Relaxed structures: Pmmn Cu3Al(001) on Cmcm LaRh(010)

3 cells of Cu3Al(001) on 4 of LaRh(010), with [100] along [001]; the film is strained by +3.8% and −1.8% in the plane and −1.1% along its normal. The learned potential PET-MAD placed the film on the substrate, for up to three pairs of terminations. DFT then relaxed up to 6 Å on each side of the interface, with the rest of the substrate held and the rest of the film rigid, and the same atoms of each slab alone.

The interface (18 Al, 54 Cu, 16 La and 16 Rh atoms), relaxed in r2SCAN+rVV10:
104
Lattice="0 4.0978 0 -15.8638 0 0 0 0 35.84" pbc="T T F"
La -13.886 1.028 6.763
La -9.92 1.028 6.763
La -5.954 1.028 6.763
La -1.988 1.028 6.763
Rh -11.91 3.072 7.336
Rh -7.944 3.072 7.336
Rh -3.978 3.072 7.336
Rh -0.012 3.072 7.336
Rh -11.898 1.025 9.342
Rh -7.932 1.025 9.342
Rh -3.966 1.025 9.342
Rh -0.001 1.025 9.342
La -13.886 3.076 9.865
La -9.92 3.076 9.865
La -5.954 3.076 9.865
La -1.988 3.076 9.865
La -11.83 1.027 12.371
La -7.965 1.027 12.413
La -3.937 1.027 12.413
La -0.072 1.027 12.371
Rh -13.883 3.075 12.778
Rh -5.952 3.073 12.886
Rh -9.9 3.077 13.134
Rh -2.002 3.077 13.134
Rh -13.882 1.025 14.763
Rh -5.949 1.024 14.871
La -15.754 3.075 15.416
La -12.009 3.075 15.416
Rh -9.994 1.027 15.513
Rh -1.903 1.027 15.515
La -7.92 3.075 15.546
La -3.978 3.075 15.546
Cu -13.88 1.026 17.478
Al -5.948 1.026 17.459
Al -11.211 1.026 17.779
Cu -8.589 1.026 17.808
Cu -3.307 1.026 17.809
Al -0.684 1.026 17.78
Cu -9.902 3.075 18.345
Cu -1.994 3.075 18.344
Cu -15.155 3.075 18.413
Cu -12.603 3.075 18.413
Cu -7.192 3.075 18.455
Cu -4.705 3.075 18.455
Cu -15.161 1.026 19.876
Cu -12.597 1.026 19.876
Cu -7.229 1.026 19.872
Cu -4.667 1.026 19.873
Cu -9.912 1.026 19.955
Cu -1.984 1.026 19.955
Al -13.879 3.075 20.638
Cu -11.233 3.075 20.566
Al -8.571 3.075 20.584
Al -3.325 3.075 20.584
Cu -0.663 3.075 20.565
Cu -5.948 3.075 20.664
Cu -13.88 1.026 22.135
Al -11.25 1.026 22.112
Cu -8.586 1.026 22.127
Al -5.948 1.026 22.118
Cu -3.31 1.026 22.127
Al -0.646 1.026 22.112
Cu -15.205 3.074 22.834
Cu -12.554 3.076 22.835
Cu -9.917 3.074 22.834
Cu -7.266 3.076 22.835
Cu -4.63 3.074 22.834
Cu -1.978 3.076 22.835
Cu -15.198 1.028 24.319
Cu -12.561 1.025 24.319
Cu -9.91 1.028 24.319
Cu -7.273 1.025 24.319
Cu -4.622 1.028 24.319
Cu -1.985 1.025 24.319
Al -13.88 3.075 24.981
Cu -11.236 3.075 24.991
Al -8.592 3.075 24.981
Cu -5.948 3.075 24.991
Al -3.304 3.075 24.981
Cu -0.66 3.075 24.991
Cu -13.88 1.024 26.525
Al -11.236 1.025 26.512
Cu -8.592 1.024 26.525
Al -5.948 1.025 26.512
Cu -3.304 1.024 26.525
Al -0.66 1.025 26.512
Cu -15.199 3.074 27.15
Cu -12.56 3.073 27.149
Cu -9.911 3.074 27.15
Cu -7.272 3.073 27.149
Cu -4.623 3.074 27.15
Cu -1.984 3.073 27.149
Cu -15.203 1.024 28.723
Cu -12.554 1.023 28.725
Cu -9.915 1.024 28.723
Cu -7.266 1.023 28.725
Cu -4.627 1.024 28.723
Cu -1.978 1.023 28.725
Al -13.88 3.074 29.314
Cu -11.236 3.072 29.259
Al -8.592 3.074 29.314
Cu -5.947 3.072 29.259
Al -3.304 3.074 29.314
Cu -0.66 3.072 29.259

The strained slab of Pmmn Cu3Al(001) alone (18 Al and 54 Cu atoms), relaxed in r2SCAN+rVV10:
72
Lattice="0 4.0978 0 -15.8638 0 0 0 0 25.6" pbc="T T F"
Al -11.233 1.027 6.989
Al -5.945 1.027 6.989
Al -0.657 1.027 6.989
Cu -13.877 1.027 7.088
Cu -8.589 1.027 7.088
Cu -3.301 1.027 7.088
Cu -15.22 3.076 7.613
Cu -12.534 3.076 7.613
Cu -9.932 3.076 7.613
Cu -7.246 3.076 7.613
Cu -4.644 3.076 7.613
Cu -1.958 3.076 7.613
Cu -15.208 1.028 9.169
Cu -12.547 1.028 9.169
Cu -9.92 1.028 9.169
Cu -7.259 1.028 9.169
Cu -4.632 1.028 9.169
Cu -1.971 1.028 9.169
Al -13.877 3.076 9.815
Cu -11.233 3.076 9.831
Al -8.589 3.076 9.815
Cu -5.946 3.076 9.831
Al -3.301 3.076 9.815
Cu -0.658 3.076 9.831
Cu -13.877 1.028 11.357
Al -11.233 1.028 11.366
Cu -8.589 1.028 11.357
Al -5.946 1.028 11.366
Cu -3.301 1.028 11.357
Al -0.658 1.028 11.366
Cu -15.203 3.076 12.056
Cu -12.552 3.078 12.057
Cu -9.915 3.076 12.056
Cu -7.264 3.078 12.057
Cu -4.627 3.076 12.056
Cu -1.976 3.078 12.057
Cu -15.196 1.03 13.54
Cu -12.559 1.027 13.541
Cu -9.908 1.03 13.54
Cu -7.271 1.027 13.541
Cu -4.62 1.03 13.54
Cu -1.983 1.027 13.541
Al -13.878 3.078 14.202
Cu -11.234 3.077 14.213
Al -8.59 3.078 14.202
Cu -5.946 3.077 14.213
Al -3.302 3.078 14.202
Cu -0.658 3.077 14.213
Cu -13.878 1.026 15.746
Al -11.234 1.027 15.733
Cu -8.59 1.026 15.746
Al -5.946 1.027 15.733
Cu -3.302 1.026 15.746
Al -0.658 1.027 15.733
Cu -15.197 3.075 16.371
Cu -12.557 3.075 16.37
Cu -9.909 3.075 16.371
Cu -7.269 3.075 16.37
Cu -4.621 3.075 16.371
Cu -1.981 3.075 16.37
Cu -15.2 1.026 17.945
Cu -12.552 1.025 17.947
Cu -9.912 1.026 17.945
Cu -7.264 1.025 17.947
Cu -4.625 1.026 17.945
Cu -1.976 1.025 17.947
Al -13.877 3.075 18.535
Cu -11.233 3.074 18.48
Al -8.589 3.075 18.535
Cu -5.945 3.074 18.48
Al -3.301 3.075 18.535
Cu -0.657 3.074 18.48

The interface (18 Al, 54 Cu, 16 La and 16 Rh atoms), relaxed in r2SCAN+rVV10:
104
Lattice="0 4.0978 0 -15.8638 0 0 0 0 35.84" pbc="T T F"
La -13.886 1.028 6.767
La -9.92 1.028 6.767
La -5.954 1.028 6.767
La -1.988 1.028 6.767
Rh -11.91 3.072 7.34
Rh -7.944 3.072 7.34
Rh -3.978 3.072 7.34
Rh -0.012 3.072 7.34
Rh -11.898 1.025 9.346
Rh -7.932 1.025 9.346
Rh -3.966 1.025 9.346
Rh -0.001 1.025 9.346
La -13.886 3.076 9.869
La -9.92 3.076 9.869
La -5.954 3.076 9.869
La -1.988 3.076 9.869
La -15.832 1.023 12.386
La -11.939 1.023 12.386
La -7.894 1.025 12.407
La -4.012 1.025 12.407
Rh -9.924 3.07 12.841
Rh -1.983 3.071 12.842
Rh -13.887 3.071 13.116
Rh -5.955 3.079 13.132
Rh -9.956 1.017 14.804
Rh -1.958 1.018 14.804
Rh -5.959 1.026 15.389
Rh -13.891 1.017 15.483
La -11.888 3.066 15.468
La -8.016 3.067 15.513
La -3.9 3.067 15.513
La -0.027 3.067 15.468
Cu -9.92 1.014 17.487
Cu -2 1.014 17.487
Cu -7.258 1.014 17.748
Cu -4.662 1.014 17.748
Cu -15.239 1.014 17.78
Cu -12.545 1.014 17.78
Cu -13.892 3.062 18.294
Al -5.96 3.062 18.358
Al -11.132 3.062 18.512
Cu -8.595 3.062 18.453
Cu -3.325 3.063 18.454
Al -0.788 3.062 18.512
Al -13.892 1.013 19.941
Al -8.645 1.013 19.866
Al -3.276 1.013 19.866
Cu -11.24 1.013 19.956
Cu -5.96 1.013 19.995
Cu -0.681 1.013 19.956
Cu -15.202 3.061 20.625
Cu -12.582 3.061 20.625
Cu -7.28 3.061 20.637
Cu -4.641 3.061 20.638
Cu -9.905 3.062 20.685
Cu -2.015 3.062 20.685
Cu -15.219 1.012 22.145
Cu -12.566 1.012 22.145
Cu -9.922 1.012 22.143
Cu -7.293 1.012 22.14
Cu -4.627 1.012 22.14
Cu -1.998 1.012 22.143
Cu -13.893 3.062 22.857
Al -11.248 3.061 22.865
Cu -8.605 3.062 22.857
Al -5.96 3.061 22.865
Cu -3.317 3.062 22.857
Al -0.673 3.061 22.865
Al -13.891 1.011 24.361
Cu -11.248 1.011 24.369
Al -8.603 1.011 24.361
Cu -5.96 1.011 24.369
Al -3.315 1.011 24.361
Cu -0.672 1.011 24.369
Cu -15.209 3.059 25.034
Cu -12.573 3.06 25.034
Cu -9.921 3.059 25.034
Cu -7.285 3.06 25.034
Cu -4.633 3.059 25.034
Cu -1.997 3.06 25.034
Cu -15.198 1.01 26.549
Cu -12.584 1.011 26.548
Cu -9.91 1.01 26.549
Cu -7.296 1.011 26.548
Cu -4.622 1.01 26.549
Cu -2.008 1.011 26.548
Cu -13.891 3.059 27.183
Al -11.249 3.06 27.186
Cu -8.603 3.059 27.183
Al -5.961 3.06 27.186
Cu -3.315 3.059 27.183
Al -0.673 3.06 27.186
Al -13.889 1.009 28.844
Cu -11.246 1.008 28.756
Al -8.601 1.009 28.844
Cu -5.958 1.008 28.756
Al -3.313 1.009 28.844
Cu -0.67 1.008 28.756
Cu -15.223 3.057 29.308
Cu -12.555 3.057 29.31
Cu -9.935 3.057 29.308
Cu -7.267 3.057 29.31
Cu -4.648 3.057 29.308
Cu -1.979 3.057 29.31

The strained slab of Pmmn Cu3Al(001) alone (18 Al and 54 Cu atoms), relaxed in r2SCAN+rVV10:
72
Lattice="0 4.0978 0 -15.8638 0 0 0 0 25.6" pbc="T T F"
Cu -15.199 1.006 7.023
Cu -12.591 1.006 7.023
Cu -9.911 1.006 7.023
Cu -7.303 1.006 7.023
Cu -4.623 1.006 7.023
Cu -2.015 1.006 7.023
Al -11.251 3.055 7.52
Al -5.963 3.055 7.52
Al -0.675 3.055 7.52
Cu -13.895 3.055 7.586
Cu -8.607 3.055 7.586
Cu -3.319 3.055 7.586
Al -13.895 1.007 9.139
Al -8.607 1.007 9.139
Al -3.319 1.007 9.139
Cu -11.251 1.007 9.171
Cu -5.963 1.007 9.171
Cu -0.675 1.007 9.171
Cu -15.22 3.056 9.825
Cu -12.57 3.056 9.825
Cu -9.932 3.056 9.825
Cu -7.282 3.056 9.825
Cu -4.644 3.056 9.825
Cu -1.994 3.056 9.825
Cu -15.219 1.007 11.338
Cu -12.571 1.007 11.338
Cu -9.931 1.007 11.338
Cu -7.283 1.007 11.338
Cu -4.643 1.007 11.338
Cu -1.995 1.007 11.338
Cu -13.896 3.057 12.042
Cu -8.607 3.057 12.042
Cu -3.32 3.057 12.042
Al -11.251 3.056 12.051
Al -5.963 3.056 12.051
Al -0.675 3.056 12.051
Al -13.894 1.006 13.547
Al -8.606 1.006 13.547
Al -3.318 1.006 13.547
Cu -11.251 1.006 13.555
Cu -5.963 1.006 13.555
Cu -0.675 1.006 13.555
Cu -15.212 3.054 14.22
Cu -12.576 3.055 14.22
Cu -9.924 3.054 14.22
Cu -7.288 3.055 14.22
Cu -4.636 3.054 14.22
Cu -2 3.055 14.22
Cu -15.201 1.005 15.734
Cu -12.586 1.006 15.734
Cu -9.913 1.005 15.734
Cu -7.298 1.006 15.734
Cu -4.625 1.005 15.734
Cu -2.011 1.006 15.734
Cu -13.894 3.054 16.369
Al -11.252 3.055 16.372
Cu -8.606 3.054 16.369
Al -5.964 3.055 16.372
Cu -3.318 3.054 16.369
Al -0.676 3.055 16.372
Cu -11.249 1.003 17.942
Cu -5.961 1.003 17.942
Cu -0.673 1.003 17.942
Al -13.892 1.004 18.03
Al -8.604 1.004 18.03
Al -3.316 1.004 18.03
Cu -15.226 3.052 18.493
Cu -12.558 3.051 18.496
Cu -9.938 3.052 18.493
Cu -7.27 3.051 18.496
Cu -4.651 3.052 18.493
Cu -1.982 3.051 18.496
